Relaxed point defects in Y5AuPd2 (I4/mcm)

Each is one defect in a periodic cell, named by the atoms that it adds and removes. Nearby atoms may have rearranged, and its site needn't be the most stable one. Unless it was free, the lattice is the bulk crystal's, which may come from another functional.

One interstitial H atom (Au2HPd4Y10), relaxed in r2SCAN with the lattice free:
17
Lattice="-7.7441 0 0 -7.7441 -7.7441 0 19.3602 19.3602 6.6476" pbc="T T T"
Pd -10.581 -6.71 0.025
Pd -4.904 -1.033 0.025
Y -1.232 2.639 1.876
Y 1.236 5.106 1.876
Y -2.602 -1.268 1.962
Y -5.138 1.269 1.962
Au -3.87 3.872 3.323
Au 0.002 7.745 3.323
H 3.874 7.745 3.323
Y 2.606 6.476 4.684
Y 5.142 9.013 4.684
Y 8.98 10.383 4.771
Y 6.512 12.851 4.771
Y 3.874 11.617 6.647
Pd 12.651 14.455 6.621
Y 7.746 15.489 6.647
Pd 10.585 16.522 6.621
